Relaxed structures from a DFT study of the reaction N-H* + AlEt3 → N-AlEt2* + C2H6 (first ligand exchange) on β-Si3N4(0001) with 6.0 NH2 and 6.0 NH per nm²

They can include metastable forms and reference structures, such as a clean host or a free molecule. Learned potentials proposed many of the starting structures, and made any amorphous part.

A slab (AlC6H60N69Si45), relaxed in r2SCAN+rVV10 with the first 60 atoms held:
181
Lattice="13.1581 0 0 -6.5791 11.3953 0 0 0 25" pbc="T T F"
H 10.907 0.976 6
H 6.859 1.361 6
H 1.971 1.461 6
H 4.328 4.775 6
H 0.28 5.159 6
H 8.55 5.26 6
H -2.251 8.573 6
H 6.859 8.958 6
H 1.971 9.058 6
H 4.546 1.866 6.36
H -0.657 2.727 6.36
H 9.269 3.005 6.359
H -2.033 5.664 6.36
H 5.922 6.525 6.36
H 2.689 6.803 6.359
H 4.546 9.463 6.36
H -0.657 10.323 6.36
H -3.89 10.602 6.359
N 8.772 0 7.197
Si 10.487 0.212 7.197
Si 7.731 1.379 7.197
Si 1.52 2.207 7.197
N -0.203 2.392 7.197
N 4.609 2.426 7.197
N 8.752 2.779 7.197
N 2.193 3.798 7.197
Si 3.908 4.011 7.197
Si 1.152 5.177 7.197
Si 8.099 6.006 7.197
N -1.97 6.225 7.197
N 6.376 6.191 7.197
N 2.173 6.577 7.197
N -4.386 7.597 7.197
Si -2.672 7.809 7.197
Si 7.731 8.975 7.197
Si 1.52 9.804 7.197
N -0.203 9.989 7.197
N 4.609 10.023 7.197
N -4.406 10.375 7.197
N 4.386 0 8.649
N 10.985 1.02 8.649
N 1.97 1.372 8.649
N 6.783 1.406 8.649
Si 5.059 1.591 8.649
Si -1.152 2.42 8.649
Si 9.251 3.586 8.649
N -2.193 3.799 8.649
N 4.406 4.818 8.649
N 0.203 5.205 8.649
N 8.549 5.171 8.649
Si -1.52 5.389 8.649
Si 5.427 6.218 8.649
Si 2.672 7.384 8.649
N 4.386 7.597 8.649
N -2.173 8.617 8.649
N 1.97 8.969 8.649
N 6.782 9.003 8.649
Si 5.059 9.188 8.649
Si -1.152 10.017 8.649
Si -3.908 11.183 8.649
N 8.771 0 10.125
Si 10.49 0.206 10.102
Si 7.739 1.392 10.102
Si 1.506 2.208 10.102
N -0.219 2.392 10.094
N 4.619 2.41 10.096
N 8.76 2.794 10.095
N 2.192 3.798 10.127
Si 3.914 3.995 10.101
Si 1.158 5.187 10.101
Si 8.087 6.007 10.101
N -1.961 6.212 10.094
N 6.362 6.19 10.094
N 2.179 6.59 10.092
N -4.385 7.597 10.126
Si -2.664 7.797 10.101
Si 7.739 8.986 10.103
Si 1.506 9.806 10.096
N -0.219 9.985 10.099
N 4.611 10.009 10.101
N -4.398 10.389 10.096
N 10.973 1.017 11.55
Si 2.673 7.396 11.547
N 1.958 1.379 11.555
N 6.801 1.417 11.557
Si 5.082 1.585 11.559
Si -1.165 2.411 11.555
Si 9.247 3.604 11.557
N -2.192 3.803 11.648
N 4.409 4.797 11.554
N 0.216 5.224 11.556
N 8.529 5.176 11.556
Si -1.505 5.389 11.557
Si 5.416 6.199 11.551
N 4.39 7.591 11.644
N -2.17 8.598 11.556
N 1.961 8.976 11.553
N 6.798 9.005 11.561
Si 5.078 9.18 11.555
Si -1.162 9.999 11.563
Si -3.908 11.202 11.555
N -2.187 11.392 11.655
N -0.152 2.422 12.931
N 4.576 2.453 12.94
N 8.749 2.737 12.942
N 6.42 6.209 12.935
N -2.015 6.256 12.939
N 2.19 6.516 12.938
N 4.575 10.061 12.932
N -4.409 10.333 12.938
Si 10.493 0.24 13.028
Si 7.725 1.374 13.027
Si 1.542 2.209 13.021
Si 3.903 4.018 13.021
Si 1.142 5.155 13.02
Si 8.115 6 13.023
Si -2.688 7.824 13.021
Si 7.737 8.964 13.019
Si 1.541 9.842 12.992
N -0.152 10.001 12.954
N 8.785 0.011 13.165
N 2.196 3.8 13.174
N 8.763 7.59 13.17
H 4.171 1.823 13.632
H 9.497 2.704 13.634
H -0.495 3.091 13.621
H -2.415 5.622 13.629
H 2.979 6.4 13.578
H -3.648 10.276 13.617
H -0.491 10.685 13.631
H 6.016 6.791 13.661
H 4.925 9.626 13.779
H 1.732 7.931 14.207
N 10.94 1.12 14.428
N 6.739 1.27 14.43
N 2.113 1.392 14.426
N 4.327 4.928 14.421
N 0.148 5.1 14.427
N 8.669 5.186 14.436
N -2.282 8.746 14.412
N 2.006 8.9 14.43
H 3.028 8.854 14.391
N 6.765 8.986 14.463
H 1.848 0.432 14.581
H 11.908 1.37 14.559
H 6.068 1.997 14.622
H 8.361 4.241 14.611
H 5.301 5.084 14.633
H -0.514 5.851 14.566
H -1.313 8.952 14.602
H 6.551 9.895 14.853
H 7.098 8.389 15.208
H 10.494 0.837 15.292
H 7.193 0.94 15.27
H 2.105 1.929 15.282
H 3.796 4.738 15.259
H 0.643 4.895 15.285
H 8.703 5.734 15.283
H -2.765 8.501 15.265
H 4.528 7.684 15.639
H -1.082 10.718 16
H 2.364 6.548 16.361
Al 1.772 9.063 16.435
H 8.912 0.228 16.53
H -0.691 8.227 16.552
H 3.791 10.649 16.562
C 4.286 7.488 16.691
C 2.773 7.401 16.927
H 4.831 6.574 16.962
C -0.121 9.032 17.035
C -0.918 10.343 17.014
C 2.767 10.708 16.959
H 4.729 8.305 17.269
H -1.906 10.257 17.481
H -0.384 11.132 17.553
H 2.587 7.152 17.98
H -0.037 8.695 18.08
C 2.835 10.85 18.487
H 9.986 0.326 18.822
H 3.297 9.969 18.944
H 1.835 10.938 18.923

A slab (AlC6H60N69Si45), relaxed in r2SCAN+rVV10 with the first 60 atoms held:
181
Lattice="13.1581 0 0 -6.5791 11.3953 0 0 0 25" pbc="T T F"
H 10.907 0.976 6
H 6.859 1.361 6
H 1.971 1.461 6
H 4.328 4.775 6
H 0.28 5.159 6
H 8.55 5.26 6
H -2.251 8.573 6
H 6.859 8.958 6
H 1.971 9.058 6
H 4.546 1.866 6.36
H -0.657 2.727 6.36
H 9.269 3.005 6.359
H -2.033 5.664 6.36
H 5.922 6.525 6.36
H 2.689 6.803 6.359
H 4.546 9.463 6.36
H -0.657 10.323 6.36
H -3.89 10.602 6.359
N 8.772 0 7.197
Si 10.487 0.212 7.197
Si 7.731 1.379 7.197
Si 1.52 2.207 7.197
N -0.203 2.392 7.197
N 4.609 2.426 7.197
N 8.752 2.779 7.197
N 2.193 3.798 7.197
Si 3.908 4.011 7.197
Si 1.152 5.177 7.197
Si 8.099 6.006 7.197
N -1.97 6.225 7.197
N 6.376 6.191 7.197
N 2.173 6.577 7.197
N -4.386 7.597 7.197
Si -2.672 7.809 7.197
Si 7.731 8.975 7.197
Si 1.52 9.804 7.197
N -0.203 9.989 7.197
N 4.609 10.023 7.197
N -4.406 10.375 7.197
N 4.386 0 8.649
N 10.985 1.02 8.649
N 1.97 1.372 8.649
N 6.783 1.406 8.649
Si 5.059 1.591 8.649
Si -1.152 2.42 8.649
Si 9.251 3.586 8.649
N -2.193 3.799 8.649
N 4.406 4.818 8.649
N 0.203 5.205 8.649
N 8.549 5.171 8.649
Si -1.52 5.389 8.649
Si 5.427 6.218 8.649
Si 2.672 7.384 8.649
N 4.386 7.597 8.649
N -2.173 8.617 8.649
N 1.97 8.969 8.649
N 6.782 9.003 8.649
Si 5.059 9.188 8.649
Si -1.152 10.017 8.649
Si -3.908 11.183 8.649
N 8.77 0 10.126
Si 10.49 0.206 10.101
Si 7.739 1.393 10.102
Si 1.506 2.208 10.102
N -0.219 2.393 10.093
N 4.618 2.41 10.095
N 8.759 2.794 10.096
N 2.192 3.799 10.128
Si 3.913 3.995 10.101
Si 1.157 5.187 10.102
Si 8.087 6.007 10.102
N -1.962 6.212 10.094
N 6.362 6.19 10.094
N 2.179 6.591 10.093
N -4.385 7.597 10.128
Si -2.664 7.798 10.102
Si 7.739 8.986 10.103
Si 1.507 9.807 10.096
N -0.218 9.984 10.099
N 4.611 10.01 10.1
N -4.398 10.389 10.096
N 10.972 1.019 11.547
Si 2.673 7.397 11.548
N 1.959 1.378 11.553
N 6.799 1.417 11.556
Si 5.08 1.584 11.558
Si -1.165 2.413 11.553
Si 9.244 3.603 11.56
N 4.408 4.798 11.552
N 0.214 5.225 11.555
N 8.528 5.176 11.557
Si -1.507 5.39 11.559
Si 5.416 6.199 11.551
N 4.389 7.591 11.646
N -2.169 8.598 11.556
N 1.966 8.978 11.554
N 6.797 9.005 11.561
Si 5.077 9.18 11.554
Si -1.158 9.997 11.566
Si -3.907 11.2 11.556
N -2.195 3.804 11.651
N -2.185 11.39 11.657
N -0.15 2.425 12.927
N 4.57 2.453 12.936
N 8.743 2.737 12.946
N 6.419 6.209 12.936
N -2.018 6.257 12.94
N 2.185 6.518 12.939
N 4.575 10.063 12.93
N -4.411 10.333 12.94
Si 10.495 0.243 13.025
Si 7.719 1.372 13.028
Si 1.543 2.21 13.018
Si 3.901 4.019 13.018
Si 1.14 5.155 13.019
Si 8.114 6.001 13.024
Si -2.69 7.827 13.021
Si 7.735 8.964 13.019
Si 1.549 9.843 12.996
N -0.145 9.995 12.957
N 8.787 0.015 13.174
N 2.196 3.801 13.172
N 8.763 7.592 13.172
H 4.164 1.823 13.626
H 9.493 2.703 13.636
H -0.491 3.095 13.616
H -2.424 5.622 13.627
H 2.973 6.403 13.581
H -3.651 10.276 13.62
H -0.487 10.677 13.636
H 6.015 6.792 13.661
H 4.927 9.631 13.778
H 1.734 7.946 14.243
N 10.961 1.127 14.416
N 6.71 1.261 14.416
N 2.111 1.394 14.426
N 4.326 4.927 14.418
N 0.142 5.091 14.422
N 8.67 5.188 14.437
N -2.283 8.754 14.41
H 3.058 8.837 14.356
N 2.04 8.911 14.435
H 11.932 1.371 14.532
N 6.759 8.982 14.464
H 1.84 0.436 14.582
H 6.04 1.994 14.592
H 8.363 4.243 14.614
H 5.297 5.085 14.635
H -0.53 5.833 14.555
H -1.31 8.953 14.589
H 6.543 9.891 14.854
H 7.104 8.391 15.208
H 7.147 0.938 15.267
H 10.523 0.865 15.286
H 2.096 1.934 15.279
H 3.787 4.747 15.254
H 0.631 4.89 15.284
H 8.709 5.737 15.283
H -2.74 8.468 15.265
H 4.523 7.557 15.736
H 8.82 1.029 16.301
H 2.249 6.525 16.292
H -0.597 9.958 16.271
H -0.784 7.364 16.374
Al 1.875 9.097 16.453
H 4.018 10.58 16.478
C 4.211 7.321 16.762
C 2.683 7.325 16.913
H 4.681 6.362 17.013
C -0.029 9.337 16.977
C 3.092 10.551 17.072
C -0.775 8.022 17.25
C 9.108 0.571 17.253
H 4.669 8.077 17.406
H -1.82 8.167 17.553
H 9.807 1.267 17.73
H 8.205 0.557 17.869
H 2.427 7.049 17.945
H -0.025 9.93 17.902
H -0.289 7.458 18.05
H 3.431 10.194 18.056

A slab (AlC6H60N69Si45), relaxed in r2SCAN+rVV10 with the first 60 atoms held:
181
Lattice="13.1581 0 0 -6.5791 11.3953 0 0 0 25" pbc="T T F"
H 10.907 0.976 6
H 6.859 1.361 6
H 1.971 1.461 6
H 4.328 4.775 6
H 0.28 5.159 6
H 8.55 5.26 6
H -2.251 8.573 6
H 6.859 8.958 6
H 1.971 9.058 6
H 4.546 1.866 6.36
H -0.657 2.727 6.36
H 9.269 3.005 6.359
H -2.033 5.664 6.36
H 5.922 6.525 6.36
H 2.689 6.803 6.359
H 4.546 9.463 6.36
H -0.657 10.323 6.36
H -3.89 10.602 6.359
N 8.772 0 7.197
Si 10.487 0.212 7.197
Si 7.731 1.379 7.197
Si 1.52 2.207 7.197
N -0.203 2.392 7.197
N 4.609 2.426 7.197
N 8.752 2.779 7.197
N 2.193 3.798 7.197
Si 3.908 4.011 7.197
Si 1.152 5.177 7.197
Si 8.099 6.006 7.197
N -1.97 6.225 7.197
N 6.376 6.191 7.197
N 2.173 6.577 7.197
N -4.386 7.597 7.197
Si -2.672 7.809 7.197
Si 7.731 8.975 7.197
Si 1.52 9.804 7.197
N -0.203 9.989 7.197
N 4.609 10.023 7.197
N -4.406 10.375 7.197
N 4.386 0 8.649
N 10.985 1.02 8.649
N 1.97 1.372 8.649
N 6.783 1.406 8.649
Si 5.059 1.591 8.649
Si -1.152 2.42 8.649
Si 9.251 3.586 8.649
N -2.193 3.799 8.649
N 4.406 4.818 8.649
N 0.203 5.205 8.649
N 8.549 5.171 8.649
Si -1.52 5.389 8.649
Si 5.427 6.218 8.649
Si 2.672 7.384 8.649
N 4.386 7.597 8.649
N -2.173 8.617 8.649
N 1.97 8.969 8.649
N 6.782 9.003 8.649
Si 5.059 9.188 8.649
Si -1.152 10.017 8.649
Si -3.908 11.183 8.649
N 8.77 -0.001 10.126
Si 10.49 0.206 10.101
Si 7.738 1.392 10.103
Si 1.506 2.208 10.102
N -0.218 2.392 10.094
N 4.619 2.411 10.097
N 8.76 2.793 10.095
N 2.193 3.799 10.128
Si 3.914 3.996 10.101
Si 1.158 5.187 10.101
Si 8.087 6.006 10.101
N -1.961 6.212 10.094
N 6.362 6.189 10.094
N 2.179 6.591 10.093
N -4.385 7.597 10.126
Si -2.664 7.797 10.101
Si 7.739 8.985 10.102
Si 1.506 9.806 10.097
N -0.219 9.985 10.099
N 4.611 10.01 10.1
N -4.399 10.389 10.096
N 10.973 1.018 11.549
Si 2.673 7.396 11.549
N 1.959 1.379 11.555
N 6.8 1.417 11.558
Si 5.081 1.587 11.56
Si -1.163 2.41 11.555
Si 9.249 3.603 11.557
N -2.191 3.803 11.649
N 4.407 4.799 11.554
N 0.217 5.223 11.556
N 8.531 5.175 11.554
Si -1.504 5.389 11.557
Si 5.416 6.199 11.551
N 4.389 7.591 11.645
N -2.171 8.599 11.554
N 1.96 8.976 11.556
N 6.797 9.004 11.559
Si 5.077 9.181 11.554
Si -1.163 10 11.562
Si -3.909 11.202 11.556
N -2.188 11.393 11.655
N -0.151 2.418 12.933
N 4.578 2.457 12.942
N 8.751 2.736 12.941
N 6.422 6.208 12.933
N -2.013 6.258 12.938
N 2.186 6.518 12.942
N 4.578 10.064 12.931
N -4.412 10.331 12.938
Si 10.491 0.241 13.026
Si 7.726 1.375 13.027
Si 1.544 2.209 13.023
Si 3.903 4.022 13.023
Si 1.14 5.155 13.021
Si 8.117 5.999 13.022
Si -2.689 7.825 13.019
Si 7.735 8.96 13.016
Si 1.538 9.841 12.995
N -0.154 10.002 12.953
N 8.785 0.01 13.167
N 2.197 3.801 13.176
N 8.764 7.589 13.169
H 4.174 1.826 13.634
H 9.499 2.702 13.633
H -0.496 3.084 13.623
H -2.41 5.624 13.63
H 2.976 6.402 13.582
H -3.651 10.275 13.616
H -0.496 10.682 13.633
H 6.02 6.794 13.658
H 4.903 9.614 13.779
H 1.743 7.928 14.204
N 10.936 1.126 14.426
N 6.742 1.276 14.432
N 2.118 1.39 14.428
N 4.329 4.938 14.42
N 0.143 5.092 14.425
N 8.672 5.184 14.434
N -2.286 8.748 14.408
N 1.987 8.902 14.443
H 3.01 8.876 14.444
N 6.76 8.97 14.463
H 1.846 0.431 14.582
H 11.909 1.353 14.564
H 6.072 2.004 14.623
H 8.367 4.239 14.609
H 5.305 5.078 14.633
H -0.511 5.847 14.575
H -1.318 8.949 14.606
H 6.538 9.883 14.842
H 7.14 8.405 15.211
H 10.493 0.832 15.286
H 7.195 0.947 15.274
H 2.112 1.925 15.284
H 3.791 4.765 15.257
H 0.638 4.873 15.28
H 8.71 5.732 15.281
H -2.775 8.506 15.258
H -1.14 10.758 15.956
H 4.602 10.007 16.08
H 9.059 0.082 16.402
H 2.066 6.462 16.373
H 3.596 7.287 16.507
Al 1.671 9.014 16.45
H -0.831 8.264 16.585
C 2.568 7.287 16.903
C -0.228 9.068 17.027
C -0.981 10.404 16.977
C 2.72 10.607 17.033
C 4.235 10.358 17.051
H 4.83 11.241 17.317
H -1.969 10.365 17.453
H -0.416 11.187 17.492
H 4.488 9.574 17.769
H 2.398 10.906 18.038
H -0.136 8.768 18.083
C 2.602 6.977 18.405
H 3.135 6.052 18.654
H 1.592 6.881 18.811
H 3.087 7.781 18.967

A slab (AlC6H60N69Si45), relaxed in r2SCAN+rVV10 with the first 60 atoms held:
181
Lattice="13.1581 0 0 -6.5791 11.3953 0 0 0 25" pbc="T T F"
H 10.907 0.976 6
H 6.859 1.361 6
H 1.971 1.461 6
H 4.328 4.775 6
H 0.28 5.159 6
H 8.55 5.26 6
H -2.251 8.573 6
H 6.859 8.958 6
H 1.971 9.058 6
H 4.546 1.866 6.36
H -0.657 2.727 6.36
H 9.268 3.005 6.359
H -2.033 5.664 6.36
H 5.922 6.525 6.36
H 2.69 6.803 6.359
H 4.546 9.463 6.36
H -0.657 10.323 6.36
H -3.89 10.602 6.359
N 8.772 0 7.197
Si 10.487 0.212 7.197
Si 7.731 1.378 7.197
Si 1.52 2.207 7.197
N -0.203 2.392 7.197
N 4.609 2.426 7.197
N 8.752 2.779 7.197
N 2.193 3.798 7.197
Si 3.908 4.011 7.197
Si 1.152 5.177 7.197
Si 8.099 6.006 7.197
N -1.97 6.225 7.197
N 6.376 6.19 7.197
N 2.173 6.577 7.197
N -4.386 7.597 7.197
Si -2.672 7.809 7.197
Si 7.731 8.975 7.197
Si 1.52 9.804 7.197
N -0.203 9.989 7.197
N 4.609 10.023 7.197
N -4.406 10.375 7.197
N 4.386 0 8.649
N 10.985 1.02 8.649
N 1.97 1.372 8.649
N 6.782 1.406 8.649
Si 5.059 1.591 8.649
Si -1.152 2.42 8.649
Si 9.251 3.586 8.649
N -2.193 3.798 8.649
N 4.406 4.818 8.649
N 0.203 5.205 8.649
N 8.549 5.171 8.649
Si -1.52 5.39 8.649
Si 5.427 6.218 8.649
Si 2.672 7.384 8.649
N 4.386 7.597 8.649
N -2.173 8.617 8.649
N 1.97 8.969 8.649
N 6.782 9.003 8.649
Si 5.059 9.188 8.649
Si -1.152 10.017 8.649
Si -3.908 11.183 8.649
N 8.773 0.002 10.125
Si 10.494 0.199 10.103
Si 7.739 1.388 10.096
Si 1.503 2.209 10.102
N -0.222 2.392 10.097
N 4.618 2.414 10.093
N 8.756 2.793 10.099
N 2.193 3.799 10.129
Si 3.913 4.001 10.102
Si 1.159 5.188 10.102
Si 8.085 6.006 10.101
N -1.962 6.211 10.096
N 6.361 6.19 10.094
N 2.182 6.589 10.093
N 8.771 7.596 10.127
Si -2.667 7.797 10.103
Si 7.737 8.985 10.102
Si 1.512 9.804 10.101
N -0.216 9.994 10.101
N 4.619 10.01 10.096
N -4.4 10.388 10.094
Si 5.069 1.584 11.549
N 1.973 8.979 11.548
N 4.379 0 11.646
N 10.984 1 11.559
N 1.95 1.379 11.554
N 6.792 1.409 11.552
Si -1.168 2.403 11.561
Si 9.24 3.602 11.564
N 4.417 4.798 11.556
N 0.214 5.21 11.554
N 8.532 5.177 11.555
Si -1.504 5.38 11.556
Si 5.42 6.206 11.559
Si 2.671 7.399 11.554
N -2.179 8.604 11.56
N 6.797 9.019 11.556
Si 5.077 9.184 11.559
Si -1.167 10.005 11.555
Si -3.919 11.202 11.552
N 10.959 3.794 11.656
N 4.391 7.595 11.65
N -0.164 2.405 12.942
N 4.552 2.445 12.94
N 6.428 6.215 12.94
N -2.004 6.251 12.938
N 2.175 6.514 12.928
N -0.152 9.999 12.931
N 4.577 10.05 12.945
N -4.413 10.329 12.937
Si 10.484 0.222 13.03
Si 7.752 1.339 12.991
Si 1.529 2.207 13.022
N 8.733 2.727 12.953
Si 3.893 4.03 13.019
Si 1.142 5.155 13.019
Si 8.124 6.013 13.019
Si -2.683 7.812 13.018
Si 7.719 8.964 13.024
Si 1.543 9.783 13.026
N 2.192 3.793 13.173
N -4.386 7.608 13.17
N 2.195 11.377 13.165
H 4.06 1.82 13.584
H 9.49 2.685 13.637
H -0.508 3.069 13.635
H -2.433 5.621 13.619
H 2.926 6.474 13.617
H 6.083 6.886 13.626
H 4.171 9.418 13.634
H -3.699 10.376 13.657
H -0.702 9.941 13.781
H 6.027 2.15 14.243
H 6.135 0.561 14.395
N 10.879 1.132 14.436
N 2.11 1.386 14.422
N 6.712 1.406 14.438
N 4.338 4.925 14.423
N 0.15 5.072 14.427
N 8.724 5.197 14.407
N 2.085 8.946 14.418
N 6.734 8.885 14.435
H 1.818 7.981 14.536
N -2.185 8.651 14.462
H 1.764 0.463 14.632
H 11.844 1.342 14.635
H 8.408 4.256 14.585
H 5.315 5.144 14.552
H -0.543 5.788 14.58
H 6.07 9.624 14.611
H -1.28 8.402 14.841
H -2.863 8.623 15.212
H 10.362 0.895 15.272
H 2.196 1.944 15.261
H 3.924 4.6 15.287
H 0.627 4.822 15.281
H 8.702 5.735 15.262
H 7.192 8.581 15.282
H 2.057 9.462 15.288
H -2.199 11.33 15.701
H 8.956 3.276 16.289
Al 7.051 1.474 16.437
H 6.747 4.658 16.36
H 4.615 2.354 16.482
H 0.715 10.302 16.514
H 2.322 11.015 16.521
C 4.383 0.218 16.761
C 1.308 11.13 16.931
C 5.134 1.535 17.005
C 8.123 3.06 16.971
H 3.331 0.245 17.072
C 7.305 4.331 17.243
H -1.726 10.786 17.302
H 7.914 5.182 17.572
H 8.622 2.765 17.905
H 6.562 4.155 18.025
H 5.062 1.796 18.069
C 1.366 10.974 18.459
H 1.785 10.015 18.785
H 8.554 0.364 18.915
H 0.369 11.055 18.903

A slab (AlC4H54N69Si45), relaxed in r2SCAN+rVV10 with the first 60 atoms held:
173
Lattice="13.1581 0 0 -6.5791 11.3953 0 0 0 25" pbc="T T F"
H 10.907 0.976 6
H 6.859 1.361 6
H 1.971 1.461 6
H 4.328 4.775 6
H 0.28 5.159 6
H 8.55 5.26 6
H -2.251 8.573 6
H 6.859 8.958 6
H 1.971 9.058 6
H 4.546 1.866 6.36
H -0.657 2.727 6.36
H 9.269 3.005 6.359
H -2.033 5.664 6.36
H 5.922 6.525 6.36
H 2.689 6.803 6.359
H 4.546 9.463 6.36
H -0.657 10.323 6.36
H -3.89 10.602 6.359
N 8.772 0 7.197
Si 10.487 0.212 7.197
Si 7.731 1.379 7.197
Si 1.52 2.207 7.197
N -0.203 2.392 7.197
N 4.609 2.426 7.197
N 8.752 2.779 7.197
N 2.193 3.798 7.197
Si 3.908 4.011 7.197
Si 1.152 5.177 7.197
Si 8.099 6.006 7.197
N -1.97 6.225 7.197
N 6.376 6.191 7.197
N 2.173 6.577 7.197
N -4.386 7.597 7.197
Si -2.672 7.809 7.197
Si 7.731 8.975 7.197
Si 1.52 9.804 7.197
N -0.203 9.989 7.197
N 4.609 10.023 7.197
N -4.406 10.375 7.197
N 4.386 0 8.649
N 10.985 1.02 8.649
N 1.97 1.372 8.649
N 6.783 1.406 8.649
Si 5.059 1.591 8.649
Si -1.152 2.42 8.649
Si 9.251 3.586 8.649
N -2.193 3.799 8.649
N 4.406 4.818 8.649
N 0.203 5.205 8.649
N 8.549 5.171 8.649
Si -1.52 5.389 8.649
Si 5.427 6.218 8.649
Si 2.672 7.384 8.649
N 4.386 7.597 8.649
N -2.173 8.617 8.649
N 1.97 8.969 8.649
N 6.782 9.003 8.649
Si 5.059 9.188 8.649
Si -1.152 10.017 8.649
Si -3.908 11.183 8.649
N 8.774 0.001 10.119
Si 10.496 0.199 10.095
Si 7.743 1.392 10.096
Si 1.507 2.207 10.101
N -0.215 2.401 10.088
N 4.611 2.406 10.089
N 8.754 2.801 10.094
N 2.193 3.799 10.133
Si 3.914 3.996 10.101
Si 1.158 5.189 10.103
Si 8.085 6.011 10.102
N -1.962 6.214 10.095
N 6.359 6.195 10.098
N 2.184 6.59 10.096
N -4.388 7.602 10.136
Si -2.666 7.798 10.104
Si 7.728 8.988 10.105
Si 1.512 9.808 10.095
N -0.215 9.974 10.098
N 4.614 10.006 10.106
N -4.401 10.386 10.095
N 10.986 1.02 11.526
N 6.793 1.409 11.541
Si 5.077 1.555 11.532
Si -1.166 2.417 11.544
N 1.977 8.98 11.548
N 1.959 1.37 11.552
Si 9.24 3.613 11.556
N -2.196 3.807 11.644
N 4.415 4.793 11.559
N 0.218 5.234 11.562
N 8.528 5.191 11.562
Si -1.505 5.391 11.56
Si 5.41 6.21 11.555
Si 2.677 7.401 11.553
N -2.167 8.588 11.568
N 6.782 9.016 11.563
Si 5.051 9.22 11.612
Si -1.142 9.981 11.57
Si -3.906 11.192 11.553
N -2.183 11.363 11.645
N 4.389 7.603 11.662
N -0.143 2.442 12.913
N 4.548 2.4 12.899
N 8.727 2.76 12.94
N -2.031 6.248 12.946
N 6.413 6.216 12.942
N 2.186 6.535 12.948
N -4.406 10.326 12.947
Si 10.504 0.237 12.999
Si 7.72 1.385 13.004
Si 1.545 2.215 13.01
Si 3.915 3.972 13.005
Si 1.155 5.165 13.021
Si 8.106 6.005 13.033
Si -2.693 7.819 13.03
Si 7.721 8.968 13
Si 1.594 9.844 12.992
N -0.118 9.988 12.956
N 4.572 10.057 13.013
N 8.786 0.038 13.146
N 2.205 3.804 13.173
N 8.751 7.602 13.203
H 4.155 1.778 13.603
H 9.52 2.645 13.58
H -0.48 3.122 13.594
H -2.443 5.608 13.624
H 2.961 6.471 13.604
H -3.632 10.249 13.609
H -0.45 10.691 13.619
H 5.941 6.645 13.73
N 10.866 1.305 14.312
N 6.72 1.278 14.413
N 2.105 1.394 14.423
N 0.154 5.093 14.427
N 8.663 5.184 14.44
N -2.257 8.736 14.428
N 2.238 9.062 14.443
H 11.845 1.499 14.467
N 4.432 4.718 14.451
H 1.969 8.085 14.523
N 6.715 9.106 14.475
H 1.85 0.428 14.551
H 6.041 2.013 14.556
H 8.414 4.213 14.562
H 5.416 4.821 14.642
H -0.518 5.835 14.555
H -1.279 8.952 14.554
Al 4.522 9.209 14.718
H 6.802 10.068 14.799
H 10.435 1.021 15.179
H 7.103 8.525 15.215
H 7.231 1.087 15.265
H 2.034 1.919 15.283
H 3.918 4.481 15.286
H 0.647 4.89 15.285
H 8.642 5.702 15.306
H 3.824 6.669 15.254
H -2.685 8.43 15.29
H 1.895 9.55 15.267
C 4.342 7.492 15.737
H 6.318 6.525 15.787
H 5.288 11.31 16.194
C 4.661 10.422 16.331
H 9.27 0.016 16.386
C 5.561 6.929 16.471
H 3.638 7.856 16.502
H 5.224 9.8 17.044
C 3.356 10.822 17.032
H 6.061 7.696 17.074
H 5.314 6.112 17.161
H 2.784 9.936 17.329
H 10.085 0.015 17.944
